Relaxed structures from a DFT study of Rh(C2H4)2(acac) adsorbed on Rh(211) precovered with 11.2 B per nm²

They can include metastable forms and reference structures, such as a clean host or a free molecule. Learned potentials proposed many of the starting structures, and made any amorphous part.

A slab (B20Rh120), relaxed in rev-vdW-DF2 with the first 60 atoms held:
140
Lattice="13.4753 0 0 -2.6951 13.2031 0 0 0 25" pbc="T T F"
Rh 6.738 0 6
Rh -0.27 1.32 6
Rh 6.199 2.641 6
Rh -0.808 3.961 6
Rh 5.66 5.281 6
Rh -1.347 6.601 6
Rh 5.121 7.922 6
Rh -1.887 9.242 6
Rh 4.582 10.562 6
Rh -2.426 11.883 6
Rh 2.156 0.44 6.778
Rh 8.624 1.76 6.778
Rh 1.617 3.081 6.778
Rh 8.085 4.401 6.778
Rh 1.078 5.721 6.778
Rh 7.546 7.042 6.778
Rh 0.539 8.362 6.778
Rh 7.007 9.682 6.778
Rh 0 11.002 6.778
Rh 6.468 12.323 6.778
Rh 11.05 0.88 7.556
Rh 4.043 2.2 7.556
Rh 10.511 3.521 7.556
Rh 3.504 4.841 7.556
Rh 9.972 6.161 7.556
Rh 2.965 7.482 7.556
Rh 9.433 8.802 7.556
Rh 2.426 10.122 7.556
Rh 8.894 11.443 7.556
Rh 1.887 12.763 7.556
Rh 0 0 8.334
Rh 6.468 1.32 8.334
Rh -0.539 2.641 8.334
Rh 5.929 3.961 8.334
Rh -1.078 5.281 8.334
Rh 5.39 6.601 8.334
Rh -1.617 7.922 8.334
Rh 4.851 9.242 8.334
Rh -2.156 10.562 8.334
Rh 4.312 11.883 8.334
Rh 8.894 0.44 9.112
Rh 1.887 1.76 9.112
Rh 8.355 3.081 9.112
Rh 1.347 4.401 9.112
Rh 7.816 5.721 9.112
Rh 0.808 7.042 9.112
Rh 7.277 8.362 9.112
Rh 0.27 9.682 9.112
Rh 6.738 11.002 9.112
Rh -0.269 12.323 9.112
Rh 4.312 0.88 9.89
Rh 10.78 2.2 9.89
Rh 3.773 3.521 9.89
Rh 10.241 4.841 9.89
Rh 3.234 6.161 9.89
Rh 9.702 7.482 9.89
Rh 2.695 8.802 9.89
Rh 9.163 10.122 9.89
Rh 2.156 11.443 9.89
Rh 8.624 12.763 9.89
Rh 13.188 1.311 10.638
Rh 6.166 2.632 10.631
Rh 12.648 3.959 10.636
Rh 5.633 5.284 10.622
Rh 5.102 7.912 10.634
Rh 4.584 10.552 10.612
Rh 12.106 6.606 10.654
Rh 11.562 9.242 10.664
Rh 11.038 11.88 10.653
Rh 4.003 13.186 10.655
Rh 2.134 0.437 11.431
Rh 8.55 1.742 11.408
Rh 1.588 3.069 11.426
Rh 8.03 4.393 11.427
Rh 1.028 5.708 11.396
Rh 7.496 7.027 11.44
Rh 0.476 8.362 11.405
Rh 6.97 9.664 11.426
Rh -0.055 11.004 11.411
Rh 6.419 12.298 11.405
Rh 10.942 0.855 12.235
Rh 4.056 2.175 12.203
Rh 10.402 3.5 12.224
Rh 3.568 4.781 12.204
Rh 9.884 6.142 12.219
Rh 3.005 7.544 12.236
Rh 9.35 8.776 12.226
Rh 2.46 10.155 12.236
Rh 8.813 11.417 12.236
Rh 1.869 12.798 12.275
Rh 6.557 1.321 13.047
Rh -0.524 2.657 13.049
Rh 6.041 3.91 13.024
Rh 0.069 0.002 13.087
Rh -1.02 5.307 13.09
Rh 5.496 6.567 13.083
Rh -1.518 7.945 13.149
Rh 4.984 9.256 13.067
Rh -2.053 10.568 13.145
Rh 4.444 11.893 13.051
B 2.12 5.956 13.184
B 1.28 8.732 13.302
B 0.84 10.908 13.3
B 8.976 1.785 13.405
B 6.829 12.305 13.42
B 8.286 4.413 13.475
B 7.671 7.014 13.495
B 7.235 9.639 13.475
Rh 1.905 1.826 13.721
B 3.852 1.033 13.964
Rh 1.323 4.298 13.972
B 12.138 1.094 14.059
B 11.566 3.777 14.06
B 11.001 6.378 14.052
B 10.482 8.981 14.069
B 9.984 11.622 14.076
Rh -0.232 12.485 14.114
Rh 0.71 6.991 14.252
Rh 3.866 3.431 14.612
B 4.625 7.8 14.576
Rh 0.025 9.634 14.617
B 4.175 10.483 14.623
B 3.79 13.063 14.627
Rh 9.881 4.76 14.724
B 5.16 5.071 14.656
Rh 9.318 7.373 14.704
Rh 8.848 10.024 14.731
Rh 8.467 0.331 14.809
Rh 10.526 2.156 14.752
Rh 3.398 6.153 14.813
Rh 2.843 8.877 14.755
Rh 2.308 11.559 14.785
Rh 8.376 12.692 14.752
Rh 7.857 2.907 14.922
Rh 6.679 8.202 14.907
Rh 6.22 10.883 14.856
Rh 7.195 5.497 14.951
B 5.871 3.4 15.105
Rh 5.282 1.232 15.47
B 1.067 13.119 15.459

A slab (B20Rh120), relaxed in rev-vdW-DF2 with the first 60 atoms held:
140
Lattice="13.4753 0 0 -2.6951 13.2031 0 0 0 25" pbc="T T F"
Rh 6.738 0 6
Rh -0.27 1.32 6
Rh 6.199 2.641 6
Rh -0.808 3.961 6
Rh 5.66 5.281 6
Rh -1.347 6.601 6
Rh 5.121 7.922 6
Rh -1.887 9.242 6
Rh 4.582 10.562 6
Rh -2.426 11.883 6
Rh 2.156 0.44 6.778
Rh 8.624 1.76 6.778
Rh 1.617 3.081 6.778
Rh 8.085 4.401 6.778
Rh 1.078 5.721 6.778
Rh 7.546 7.042 6.778
Rh 0.539 8.362 6.778
Rh 7.007 9.682 6.778
Rh 0 11.002 6.778
Rh 6.468 12.323 6.778
Rh 11.05 0.88 7.556
Rh 4.043 2.2 7.556
Rh 10.511 3.521 7.556
Rh 3.504 4.841 7.556
Rh 9.972 6.161 7.556
Rh 2.965 7.482 7.556
Rh 9.433 8.802 7.556
Rh 2.426 10.122 7.556
Rh 8.894 11.443 7.556
Rh 1.887 12.763 7.556
Rh 0 0 8.334
Rh 6.468 1.32 8.334
Rh -0.539 2.641 8.334
Rh 5.929 3.961 8.334
Rh -1.078 5.281 8.334
Rh 5.39 6.601 8.334
Rh -1.617 7.922 8.334
Rh 4.851 9.242 8.334
Rh -2.156 10.562 8.334
Rh 4.312 11.883 8.334
Rh 8.894 0.44 9.112
Rh 1.887 1.76 9.112
Rh 8.355 3.081 9.112
Rh 1.347 4.401 9.112
Rh 7.816 5.721 9.112
Rh 0.808 7.042 9.112
Rh 7.277 8.362 9.112
Rh 0.27 9.682 9.112
Rh 6.738 11.002 9.112
Rh -0.269 12.323 9.112
Rh 4.312 0.88 9.89
Rh 10.78 2.2 9.89
Rh 3.773 3.521 9.89
Rh 10.241 4.841 9.89
Rh 3.234 6.161 9.89
Rh 9.702 7.482 9.89
Rh 2.695 8.802 9.89
Rh 9.163 10.122 9.89
Rh 2.156 11.443 9.89
Rh 8.624 12.763 9.89
Rh 13.188 1.313 10.633
Rh 6.163 2.636 10.633
Rh 12.649 3.961 10.638
Rh 5.63 5.284 10.626
Rh 5.107 7.915 10.624
Rh 4.582 10.56 10.613
Rh 11.035 11.88 10.648
Rh 3.998 13.188 10.648
Rh 12.107 6.605 10.655
Rh 11.562 9.235 10.662
Rh 2.138 0.44 11.43
Rh 8.529 1.741 11.428
Rh 1.592 3.074 11.436
Rh 8.031 4.396 11.406
Rh 1.026 5.71 11.405
Rh 7.499 7.035 11.432
Rh 0.484 8.357 11.415
Rh 6.962 9.668 11.43
Rh -0.06 10.991 11.396
Rh 6.416 12.305 11.407
Rh 10.937 0.856 12.235
Rh 4.061 2.198 12.215
Rh 10.395 3.497 12.234
Rh 3.564 4.788 12.216
Rh 9.887 6.147 12.234
Rh 3 7.535 12.216
Rh 9.351 8.784 12.233
Rh 2.461 10.132 12.228
Rh 8.806 11.421 12.229
Rh 1.893 12.776 12.273
Rh -0.515 2.649 13.044
Rh 6.059 3.957 13.044
Rh 0.059 0.004 13.072
Rh 6.527 1.334 13.127
Rh -1.017 5.299 13.103
Rh 5.491 6.59 13.073
Rh -1.51 7.957 13.148
Rh 4.954 9.276 13.073
Rh -2.059 10.574 13.131
Rh 4.443 11.925 13.057
B 2.113 5.953 13.186
B 1.219 8.776 13.319
B 0.854 10.904 13.284
B 8.958 1.816 13.425
B 8.368 4.478 13.438
B 6.76 12.353 13.438
B 7.749 7.094 13.474
B 7.229 9.688 13.472
B 3.757 0.813 13.797
Rh 1.919 1.796 13.756
Rh 1.341 4.268 13.954
Rh -0.281 12.421 14.036
B 12.131 1.087 14.058
B 11.582 3.752 14.069
B 11.047 6.405 14.077
B 10.498 9.021 14.081
B 9.964 11.636 14.061
Rh 0.7 6.988 14.341
B 4.618 7.806 14.52
Rh 3.936 3.489 14.623
B 5.239 5.104 14.638
Rh 0 9.698 14.649
B 4.16 10.514 14.628
Rh 9.954 4.795 14.744
Rh 9.378 7.419 14.73
Rh 8.84 10.047 14.735
Rh 2.332 11.493 14.744
Rh 8.345 12.691 14.745
B 3.725 13.056 14.7
Rh 8.428 0.347 14.839
Rh 10.529 2.146 14.765
B 5.852 2.69 14.751
Rh 7.894 2.977 14.841
Rh 2.791 8.842 14.813
Rh 7.27 5.588 14.867
Rh 3.363 6.151 14.865
Rh 6.686 8.231 14.879
Rh 6.202 10.898 14.867
Rh 4.903 0.998 15.393
B 1.965 7.299 15.819

A slab (B20Rh120), relaxed in rev-vdW-DF2 with the first 60 atoms held:
140
Lattice="13.4753 0 0 -2.6951 13.2031 0 0 0 25" pbc="T T F"
Rh 6.738 0 6
Rh -0.27 1.32 6
Rh 6.199 2.641 6
Rh -0.808 3.961 6
Rh 5.66 5.281 6
Rh -1.347 6.601 6
Rh 5.121 7.922 6
Rh -1.887 9.242 6
Rh 4.582 10.562 6
Rh -2.426 11.883 6
Rh 2.156 0.44 6.778
Rh 8.624 1.76 6.778
Rh 1.617 3.081 6.778
Rh 8.085 4.401 6.778
Rh 1.078 5.721 6.778
Rh 7.546 7.042 6.778
Rh 0.539 8.362 6.778
Rh 7.007 9.682 6.778
Rh 0 11.002 6.778
Rh 6.468 12.323 6.778
Rh 11.05 0.88 7.556
Rh 4.043 2.2 7.556
Rh 10.511 3.521 7.556
Rh 3.504 4.841 7.556
Rh 9.972 6.161 7.556
Rh 2.965 7.482 7.556
Rh 9.433 8.802 7.556
Rh 2.426 10.122 7.556
Rh 8.894 11.443 7.556
Rh 1.887 12.763 7.556
Rh 0 0 8.334
Rh 6.468 1.32 8.334
Rh -0.539 2.641 8.334
Rh 5.929 3.961 8.334
Rh -1.078 5.281 8.334
Rh 5.39 6.601 8.334
Rh -1.617 7.922 8.334
Rh 4.851 9.242 8.334
Rh -2.156 10.562 8.334
Rh 4.312 11.883 8.334
Rh 8.894 0.44 9.112
Rh 1.887 1.76 9.112
Rh 8.355 3.081 9.112
Rh 1.347 4.401 9.112
Rh 7.816 5.721 9.112
Rh 0.808 7.042 9.112
Rh 7.277 8.362 9.112
Rh 0.27 9.682 9.112
Rh 6.738 11.002 9.112
Rh -0.269 12.323 9.112
Rh 4.312 0.88 9.89
Rh 10.78 2.2 9.89
Rh 3.773 3.521 9.89
Rh 10.241 4.841 9.89
Rh 3.234 6.161 9.89
Rh 9.702 7.482 9.89
Rh 2.695 8.802 9.89
Rh 9.163 10.122 9.89
Rh 2.156 11.443 9.89
Rh 8.624 12.763 9.89
Rh 13.188 1.317 10.632
Rh 6.16 2.635 10.631
Rh 12.651 3.963 10.64
Rh 5.628 5.286 10.622
Rh 12.105 6.596 10.648
Rh 5.11 7.921 10.625
Rh 11.565 9.241 10.65
Rh 4.585 10.558 10.613
Rh 11.038 11.88 10.648
Rh 4 13.187 10.647
Rh 2.133 0.44 11.429
Rh 8.526 1.741 11.422
Rh 1.591 3.075 11.434
Rh 8.026 4.394 11.401
Rh 1.037 5.712 11.44
Rh 7.497 7.034 11.424
Rh 0.475 8.352 11.384
Rh 6.979 9.672 11.419
Rh -0.045 10.989 11.429
Rh 6.417 12.307 11.405
Rh 10.934 0.858 12.242
Rh 4.056 2.195 12.217
Rh 10.389 3.495 12.242
Rh 3.57 4.782 12.214
Rh 9.873 6.141 12.235
Rh 3.012 7.519 12.229
Rh 9.346 8.782 12.228
Rh 2.494 10.128 12.223
Rh 8.798 11.427 12.232
Rh 1.903 12.803 12.282
Rh -0.52 2.65 13.042
Rh 6.056 3.955 13.038
Rh 0.055 0.006 13.07
Rh 6.531 1.342 13.122
Rh -1.036 5.298 13.103
Rh 5.506 6.6 13.061
Rh -1.552 7.943 13.082
Rh 4.986 9.269 13.055
Rh -2.101 10.572 13.108
Rh 4.45 11.929 13.056
B 1.346 8.614 13.23
B 2.175 5.949 13.258
B 1.015 11.079 13.287
B 9.008 1.829 13.409
B 8.389 4.5 13.43
B 6.78 12.333 13.436
B 7.74 7.087 13.472
B 7.225 9.7 13.472
B 3.751 0.84 13.84
Rh 1.909 1.803 13.752
Rh 1.329 4.293 13.972
Rh -0.289 12.419 14.023
B 12.137 1.087 14.068
B 11.588 3.751 14.083
B 11.035 6.415 14.077
B 10.492 9.005 14.072
B 9.963 11.646 14.076
Rh 0.664 6.971 14.336
Rh 0.047 9.663 14.485
Rh 3.929 3.458 14.614
B 5.218 5.104 14.607
B 4.646 7.801 14.562
B 4.142 10.488 14.578
Rh 9.362 7.417 14.735
Rh 8.84 10.044 14.73
B 3.747 13.079 14.693
Rh 8.449 0.357 14.815
Rh 10.547 2.15 14.79
B 5.868 2.717 14.757
Rh 7.913 2.982 14.818
Rh 9.961 4.801 14.756
Rh 2.816 8.828 14.779
Rh 2.37 11.53 14.829
Rh 8.351 12.693 14.759
Rh 7.263 5.581 14.862
Rh 3.449 6.13 14.874
Rh 6.695 8.232 14.889
Rh 6.192 10.897 14.867
Rh 4.937 1.024 15.411
B 1.077 8.39 15.671

A slab (B20Rh120), relaxed in rev-vdW-DF2 with the first 60 atoms held:
140
Lattice="13.4753 0 0 -2.6951 13.2031 0 0 0 25" pbc="T T F"
Rh 6.738 0 6
Rh -0.27 1.32 6
Rh 6.199 2.641 6
Rh -0.808 3.961 6
Rh 5.66 5.281 6
Rh -1.347 6.601 6
Rh 5.121 7.922 6
Rh -1.887 9.242 6
Rh 4.582 10.562 6
Rh -2.426 11.883 6
Rh 2.156 0.44 6.778
Rh 8.624 1.76 6.778
Rh 1.617 3.081 6.778
Rh 8.085 4.401 6.778
Rh 1.078 5.721 6.778
Rh 7.546 7.042 6.778
Rh 0.539 8.362 6.778
Rh 7.007 9.682 6.778
Rh 0 11.002 6.778
Rh 6.468 12.323 6.778
Rh 11.05 0.88 7.556
Rh 4.043 2.2 7.556
Rh 10.511 3.521 7.556
Rh 3.504 4.841 7.556
Rh 9.972 6.161 7.556
Rh 2.965 7.482 7.556
Rh 9.433 8.802 7.556
Rh 2.426 10.122 7.556
Rh 8.894 11.443 7.556
Rh 1.887 12.763 7.556
Rh 0 0 8.334
Rh 6.468 1.32 8.334
Rh -0.539 2.641 8.334
Rh 5.929 3.961 8.334
Rh -1.078 5.281 8.334
Rh 5.39 6.601 8.334
Rh -1.617 7.922 8.334
Rh 4.851 9.242 8.334
Rh -2.156 10.562 8.334
Rh 4.312 11.883 8.334
Rh 8.894 0.44 9.112
Rh 1.887 1.76 9.112
Rh 8.355 3.081 9.112
Rh 1.347 4.401 9.112
Rh 7.816 5.721 9.112
Rh 0.808 7.042 9.112
Rh 7.277 8.362 9.112
Rh 0.27 9.682 9.112
Rh 6.738 11.002 9.112
Rh -0.269 12.323 9.112
Rh 4.312 0.88 9.89
Rh 10.78 2.2 9.89
Rh 3.773 3.521 9.89
Rh 10.241 4.841 9.89
Rh 3.234 6.161 9.89
Rh 9.702 7.482 9.89
Rh 2.695 8.802 9.89
Rh 9.163 10.122 9.89
Rh 2.156 11.443 9.89
Rh 8.624 12.763 9.89
Rh 13.192 1.315 10.638
Rh 6.166 2.632 10.64
Rh 12.649 3.957 10.643
Rh 5.631 5.283 10.625
Rh 5.106 7.915 10.624
Rh 4.584 10.56 10.613
Rh 12.105 6.603 10.654
Rh 11.56 9.24 10.663
Rh 11.038 11.881 10.652
Rh 4.007 13.189 10.65
Rh 2.132 0.449 11.44
Rh 8.54 1.74 11.442
Rh 1.592 3.075 11.428
Rh 8.03 4.391 11.416
Rh 1.025 5.707 11.403
Rh 7.498 7.032 11.426
Rh 0.476 8.359 11.4
Rh 6.967 9.671 11.425
Rh -0.064 10.996 11.408
Rh 6.423 12.307 11.417
Rh 10.947 0.859 12.22
Rh 4.048 2.203 12.21
Rh 10.403 3.499 12.22
Rh 3.564 4.785 12.217
Rh 9.883 6.146 12.229
Rh 3.006 7.537 12.227
Rh 9.35 8.78 12.229
Rh 2.462 10.131 12.229
Rh 8.81 11.419 12.225
Rh 1.89 12.76 12.26
Rh 6.046 3.948 13.047
Rh 0.055 -0.001 13.072
Rh -0.506 2.64 13.054
Rh -1.021 5.3 13.099
Rh 5.501 6.599 13.06
Rh -1.508 7.954 13.144
Rh 4.974 9.261 13.062
Rh -2.06 10.575 13.145
Rh 4.44 11.912 13.054
Rh 6.518 1.328 13.162
B 2.114 5.978 13.199
B 1.263 8.695 13.301
B 0.856 10.922 13.286
B 8.864 1.784 13.459
B 8.336 4.464 13.453
B 7.742 7.068 13.472
B 7.218 9.7 13.473
B 6.713 12.339 13.459
B 3.88 0.802 13.743
Rh 1.921 1.803 13.843
B 12.113 1.075 14.043
Rh 1.333 4.297 13.95
B 11.572 3.746 14.05
B 11.035 6.402 14.067
B 10.491 9.006 14.071
B 9.957 11.641 14.059
Rh -0.283 12.427 14.146
Rh 0.703 6.977 14.29
B 5.202 5.108 14.61
B 4.646 7.805 14.585
Rh 0.045 9.658 14.611
B 4.128 10.468 14.594
Rh 10.5 2.137 14.73
Rh 3.906 3.471 14.655
Rh 9.937 4.783 14.728
Rh 9.367 7.409 14.727
Rh 8.837 10.044 14.726
Rh 8.315 12.688 14.727
B 3.721 12.995 14.685
B 5.841 2.773 14.788
Rh 3.418 6.152 14.818
Rh 2.831 8.827 14.755
Rh 2.319 11.476 14.773
Rh 8.401 0.329 14.892
Rh 7.879 2.977 14.889
Rh 7.245 5.582 14.876
Rh 6.699 8.227 14.885
Rh 6.177 10.879 14.882
B 2.944 0.866 15.299
Rh 4.962 1.044 15.483

A slab (B20C9H15O2Rh121), relaxed in rev-vdW-DF2 with the first 60 atoms held:
167
Lattice="13.4753 0 0 -2.6951 13.2031 0 0 0 27.5" pbc="T T F"
Rh 6.738 0 6
Rh -0.27 1.32 6
Rh 6.199 2.641 6
Rh -0.808 3.961 6
Rh 5.66 5.281 6
Rh -1.347 6.601 6
Rh 5.121 7.922 6
Rh -1.887 9.242 6
Rh 4.582 10.562 6
Rh -2.426 11.883 6
Rh 2.156 0.44 6.778
Rh 8.624 1.76 6.778
Rh 1.617 3.081 6.778
Rh 8.085 4.401 6.778
Rh 1.078 5.721 6.778
Rh 7.546 7.042 6.778
Rh 0.539 8.362 6.778
Rh 7.007 9.682 6.778
Rh 0 11.002 6.778
Rh 6.468 12.323 6.778
Rh 11.05 0.88 7.556
Rh 4.043 2.2 7.556
Rh 10.511 3.521 7.556
Rh 3.504 4.841 7.556
Rh 9.972 6.161 7.556
Rh 2.965 7.482 7.556
Rh 9.433 8.802 7.556
Rh 2.426 10.122 7.556
Rh 8.894 11.443 7.556
Rh 1.887 12.763 7.556
Rh 0 0 8.334
Rh 6.468 1.32 8.334
Rh -0.539 2.641 8.334
Rh 5.929 3.961 8.334
Rh -1.078 5.281 8.334
Rh 5.39 6.601 8.334
Rh -1.617 7.922 8.334
Rh 4.851 9.242 8.334
Rh -2.156 10.562 8.334
Rh 4.312 11.883 8.334
Rh 8.894 0.44 9.112
Rh 1.887 1.76 9.112
Rh 8.355 3.081 9.112
Rh 1.347 4.401 9.112
Rh 7.816 5.721 9.112
Rh 0.808 7.042 9.112
Rh 7.277 8.362 9.112
Rh 0.27 9.682 9.112
Rh 6.738 11.002 9.112
Rh -0.269 12.323 9.112
Rh 4.312 0.88 9.89
Rh 10.78 2.2 9.89
Rh 3.773 3.521 9.89
Rh 10.241 4.841 9.89
Rh 3.234 6.161 9.89
Rh 9.702 7.482 9.89
Rh 2.695 8.802 9.89
Rh 9.163 10.122 9.89
Rh 2.156 11.443 9.89
Rh 8.624 12.763 9.89
Rh 13.19 1.309 10.643
Rh 6.162 2.633 10.629
Rh 12.651 3.954 10.627
Rh 5.636 5.285 10.616
Rh 12.107 6.601 10.636
Rh 5.093 7.913 10.636
Rh 4.582 10.555 10.604
Rh 4.007 13.188 10.646
Rh 11.567 9.247 10.65
Rh 11.04 11.881 10.661
Rh 2.131 0.441 11.436
Rh 8.549 1.74 11.4
Rh 1.592 3.078 11.441
Rh 8.019 4.386 11.425
Rh 1.032 5.702 11.427
Rh 7.494 7.027 11.426
Rh 0.479 8.358 11.409
Rh 6.972 9.666 11.408
Rh -0.041 11 11.442
Rh 6.418 12.299 11.396
Rh 10.943 0.852 12.248
Rh 4.056 2.175 12.214
Rh 10.39 3.493 12.218
Rh 3.579 4.772 12.212
Rh 9.857 6.132 12.207
Rh 9.338 8.776 12.229
Rh 2.5 10.163 12.237
Rh 3.002 7.488 12.262
Rh 8.815 11.417 12.256
Rh 1.887 12.821 12.27
Rh 6.573 1.33 13.04
Rh 6.038 3.91 13.036
Rh -1.046 5.287 13.047
Rh 4.983 9.278 13.041
Rh 0.081 0.001 13.101
Rh -0.514 2.659 13.051
Rh 5.511 6.562 13.068
Rh -1.582 7.922 13.07
Rh -2.06 10.556 13.141
Rh 4.459 11.913 13.056
B 2.127 5.799 13.241
B 1.463 8.667 13.232
B 0.973 11.111 13.285
B 9.005 1.815 13.394
B 7.316 9.662 13.443
B 6.913 12.342 13.393
B 8.266 4.4 13.478
B 7.702 7 13.481
Rh 1.903 1.845 13.745
B 3.84 1.069 13.993
B 11.539 3.763 14.017
B 10.97 6.352 14.011
B 12.158 1.107 14.074
Rh 0.665 6.983 14.134
B 10.486 8.966 14.067
B 10.022 11.631 14.114
Rh 1.254 4.29 14.197
Rh -0.224 12.511 14.163
B 4.67 7.834 14.483
Rh 0.102 9.573 14.465
Rh 3.856 3.465 14.616
B 4.227 10.517 14.624
B 3.829 13.111 14.637
Rh 9.863 4.745 14.722
B 5.157 5.107 14.659
Rh 9.326 7.362 14.717
Rh 8.509 0.338 14.782
Rh 10.535 2.157 14.771
Rh 8.89 10.028 14.76
Rh 6.277 10.898 14.808
Rh 2.347 11.635 14.826
Rh 8.42 12.702 14.786
Rh 7.852 2.901 14.933
Rh 3.413 6.215 14.864
Rh 6.711 8.223 14.857
Rh 2.888 8.949 14.884
Rh 7.196 5.503 14.958
B 5.873 3.448 15.124
Rh 5.293 1.28 15.461
B 1.075 13.168 15.506
H 12.128 5.082 16.091
O 0.058 7.269 16.146
C 0.342 8.583 16.416
H -1.75 9.07 16.694
H -0.689 3.514 16.805
H 2.931 3.657 16.841
C 1.715 8.956 16.768
C -0.782 4.6 16.893
O 2.83 6.743 16.863
C 2.861 8.103 16.928
Rh 1.072 5.636 17.003
C -0.78 9.278 17.167
H 1.801 9.943 17.233
H -0.623 10.365 17.218
H 4.97 8.135 17.377
H 1.358 2.953 17.489
C 2.055 3.796 17.492
C 4.039 8.596 17.738
H 4.141 9.687 17.689
C -0.674 5.248 18.134
H -0.811 8.881 18.2
H -1.167 6.213 18.29
C 2.132 4.679 18.578
H 3.041 5.264 18.732
H 3.894 8.29 18.79
H -0.485 4.678 19.045
H 1.515 4.537 19.467

A slab (B20C9H15O2Rh121), relaxed in rev-vdW-DF2 with the first 60 atoms held:
167
Lattice="13.4753 0 0 -2.6951 13.2031 0 0 0 27.5" pbc="T T F"
Rh 6.738 0 6
Rh -0.27 1.32 6
Rh 6.199 2.641 6
Rh -0.808 3.961 6
Rh 5.66 5.281 6
Rh -1.347 6.601 6
Rh 5.121 7.922 6
Rh -1.887 9.242 6
Rh 4.582 10.562 6
Rh -2.426 11.883 6
Rh 2.156 0.44 6.778
Rh 8.624 1.76 6.778
Rh 1.617 3.081 6.778
Rh 8.085 4.401 6.778
Rh 1.078 5.721 6.778
Rh 7.546 7.042 6.778
Rh 0.539 8.362 6.778
Rh 7.007 9.682 6.778
Rh 0 11.002 6.778
Rh 6.468 12.323 6.778
Rh 11.05 0.88 7.556
Rh 4.043 2.2 7.556
Rh 10.511 3.521 7.556
Rh 3.504 4.841 7.556
Rh 9.972 6.161 7.556
Rh 2.965 7.482 7.556
Rh 9.433 8.802 7.556
Rh 2.426 10.122 7.556
Rh 8.894 11.443 7.556
Rh 1.887 12.763 7.556
Rh 0 0 8.334
Rh 6.468 1.32 8.334
Rh -0.539 2.641 8.334
Rh 5.929 3.961 8.334
Rh -1.078 5.281 8.334
Rh 5.39 6.601 8.334
Rh -1.617 7.922 8.334
Rh 4.851 9.242 8.334
Rh -2.156 10.562 8.334
Rh 4.312 11.883 8.334
Rh 8.894 0.44 9.112
Rh 1.887 1.76 9.112
Rh 8.355 3.081 9.112
Rh 1.347 4.401 9.112
Rh 7.816 5.721 9.112
Rh 0.808 7.042 9.112
Rh 7.277 8.362 9.112
Rh 0.27 9.682 9.112
Rh 6.738 11.002 9.112
Rh -0.269 12.323 9.112
Rh 4.312 0.88 9.89
Rh 10.78 2.2 9.89
Rh 3.773 3.521 9.89
Rh 10.241 4.841 9.89
Rh 3.234 6.161 9.89
Rh 9.702 7.482 9.89
Rh 2.695 8.802 9.89
Rh 9.163 10.122 9.89
Rh 2.156 11.443 9.89
Rh 8.624 12.763 9.89
Rh 13.188 1.312 10.639
Rh 6.162 2.633 10.634
Rh 12.647 3.961 10.637
Rh 5.634 5.284 10.623
Rh 5.096 7.91 10.635
Rh 4.586 10.556 10.605
Rh 4.002 13.19 10.646
Rh 12.109 6.608 10.655
Rh 11.562 9.241 10.665
Rh 11.038 11.88 10.651
Rh 2.138 0.44 11.426
Rh 8.55 1.744 11.403
Rh 1.588 3.071 11.424
Rh 8.03 4.396 11.427
Rh 1.028 5.707 11.399
Rh 7.493 7.028 11.442
Rh 0.482 8.367 11.418
Rh 6.965 9.664 11.427
Rh -0.053 11.004 11.41
Rh 6.422 12.299 11.398
Rh 10.941 0.856 12.244
Rh 4.057 2.161 12.225
Rh 10.399 3.502 12.232
Rh 3.574 4.774 12.201
Rh 9.884 6.146 12.218
Rh 3.002 7.547 12.241
Rh 9.346 8.778 12.22
Rh 2.463 10.146 12.214
Rh 8.809 11.418 12.237
Rh 1.873 12.794 12.272
Rh 6.527 1.326 13.036
Rh 6.038 3.915 13.027
Rh 4.437 11.893 13.028
Rh 0.063 0.001 13.089
Rh -0.528 2.659 13.052
Rh -1.026 5.317 13.096
Rh 5.489 6.57 13.09
Rh 4.976 9.257 13.065
Rh -2.063 10.576 13.138
B 2.142 5.944 13.18
Rh -1.518 7.963 13.155
B 1.218 8.838 13.338
B 0.839 10.839 13.301
B 9.006 1.82 13.394
B 6.843 12.326 13.411
B 8.295 4.415 13.472
B 7.647 7.025 13.498
B 7.219 9.631 13.476
Rh 1.897 1.822 13.719
B 3.819 1.012 14.047
Rh 1.317 4.299 13.968
B 10.452 8.982 14.046
Rh -0.231 12.477 14.04
B 12.14 1.095 14.072
B 11.573 3.783 14.071
B 10.993 6.398 14.051
B 9.972 11.621 14.082
Rh 0.728 7.019 14.198
Rh 3.86 3.438 14.59
B 4.605 7.815 14.58
B 4.16 10.505 14.591
B 3.754 13.079 14.56
Rh 9.889 4.771 14.726
B 5.153 5.088 14.67
Rh 9.297 7.374 14.702
Rh 0.007 9.692 14.73
Rh 8.828 10.024 14.733
Rh 8.451 0.34 14.766
Rh 10.536 2.161 14.768
Rh 3.391 6.171 14.824
Rh 2.831 8.918 14.769
Rh 6.208 10.896 14.844
Rh 2.271 11.598 14.774
Rh 8.373 12.694 14.766
Rh 7.87 2.914 14.909
Rh 6.661 8.208 14.919
Rh 7.192 5.496 14.959
B 5.885 3.447 15.118
Rh 5.361 1.337 15.515
B 0.916 13.091 15.616
H -1.502 9.915 16.105
O 3.27 0.093 16.972
H 2.727 2.696 17.148
C -0.932 9.882 17.063
H 5.483 12.302 17.212
C 4.187 1.128 17.335
Rh 0.972 10.908 17.254
H -1.429 11.955 17.446
H -0.896 8.89 17.519
O 2.934 11.575 17.525
C 5.517 0.791 17.719
H 1.15 8.218 17.706
H 2.781 9.066 17.668
C 3.464 12.711 17.763
C 3.47 2.328 17.872
C -1.033 11.03 17.877
C 1.729 9.102 17.977
H 4.174 3.139 18.099
C 4.925 12.658 18.106
H 6.088 1.607 18.168
H 8.027 0.431 18.397
H 2.935 2.044 18.796
H 5.1 11.915 18.898
H -1.116 10.95 18.962
C 1.355 9.915 19.085
H 0.453 9.671 19.65
H 2.114 10.467 19.644
